Relaxed structures: Hg0.4375Mg0.5625Se/Cd0.5Mg0.5Se on ZnTe(001)

Each layer is strained to the substrate's lattice, and an alloy is one quasirandom cell.

A superlattice of the two layers (Cd12Hg10Mg26Se48), relaxed in r2SCAN:
96
Lattice="8.6083 0 0 0 8.6083 0 0 0 35.5931" pbc="T T T"
Mg 4.312 4.316 0.736
Hg 8.576 4.338 0.795
Mg 4.312 8.598 0.751
Hg 8.583 8.592 0.8
Se 2.224 4.388 2.23
Se 6.357 4.301 2.295
Se 2.222 8.543 2.251
Se 6.365 8.594 2.308
Mg 6.448 2.147 3.695
Hg 2.203 2.173 3.737
Mg 6.424 6.44 3.72
Mg 2.171 6.457 3.753
Se 8.594 6.355 5.101
Se 8.547 2.216 5.174
Se 4.305 6.454 5.194
Se 4.412 2.157 5.266
Mg 4.336 4.323 6.648
Mg 4.313 8.593 6.627
Hg 8.553 8.567 6.617
Mg 8.596 4.31 6.672
Se 2.17 4.309 8.029
Se 2.196 0 8.072
Se 6.457 4.387 8.104
Se 6.367 8.534 8.162
Hg 2.18 2.168 9.628
Hg 6.428 2.17 9.617
Hg 2.217 6.449 9.645
Mg 6.437 6.441 9.646
Se 8.566 6.463 11.077
Se 8.605 2.16 11.157
Se 4.395 6.453 11.204
Se 4.301 2.156 11.259
Mg 4.308 4.319 12.637
Mg 4.309 8.595 12.637
Hg 8.573 4.343 12.698
Hg 8.58 8.59 12.699
Se 2.222 4.389 14.131
Se 2.222 8.542 14.143
Se 6.353 4.306 14.196
Se 6.36 8.598 14.202
Mg 6.446 2.149 15.591
Hg 2.198 2.169 15.631
Mg 6.427 6.448 15.619
Mg 2.166 6.461 15.649
Se 8.595 6.4 17.007
Se 8.542 2.196 17.072
Se 4.304 6.458 17.088
Se 4.408 2.155 17.162
Mg 4.324 4.326 18.536
Mg 8.595 4.319 18.524
Mg 4.317 8.59 18.529
Cd 8.579 8.583 18.527
Se 2.152 4.305 19.912
Se 6.463 4.371 19.973
Se 6.393 8.547 20.04
Se 2.199 8.605 19.972
Cd 2.169 2.17 21.491
Cd 6.446 2.174 21.473
Cd 2.171 6.437 21.5
Mg 6.443 6.438 21.501
Se -0.001 2.156 23.01
Se 4.363 6.392 23.006
Se 8.557 6.455 22.953
Se 4.31 2.203 23.058
Mg 4.313 4.313 24.515
Cd 8.589 4.325 24.535
Cd 4.325 8.588 24.51
Cd 8.596 8.592 24.525
Se 6.389 4.307 26.034
Se 2.209 4.364 25.983
Se 2.158 8.551 26.044
Se 6.457 8.602 26.098
Cd 2.17 2.171 27.49
Mg 6.443 2.17 27.465
Mg 2.167 6.436 27.499
Mg 6.439 6.435 27.485
Se 8.548 2.212 28.939
Se 8.604 6.382 28.88
Se 4.307 6.45 28.935
Se 4.372 2.159 28.989
Mg 4.322 4.318 30.389
Mg 8.593 4.315 30.414
Mg 4.317 8.596 30.365
Cd 8.579 8.583 30.377
Se 2.204 0 31.817
Se 2.164 4.304 31.785
Se 6.447 4.367 31.844
Se 6.387 8.549 31.882
Cd 6.424 2.163 33.336
Cd 2.187 2.161 33.354
Cd 2.195 6.448 33.357
Mg 6.416 6.448 33.356
Se 8.605 2.156 34.841
Se 8.557 6.464 34.769
Se 4.363 6.458 34.902
Se 4.307 2.148 34.95
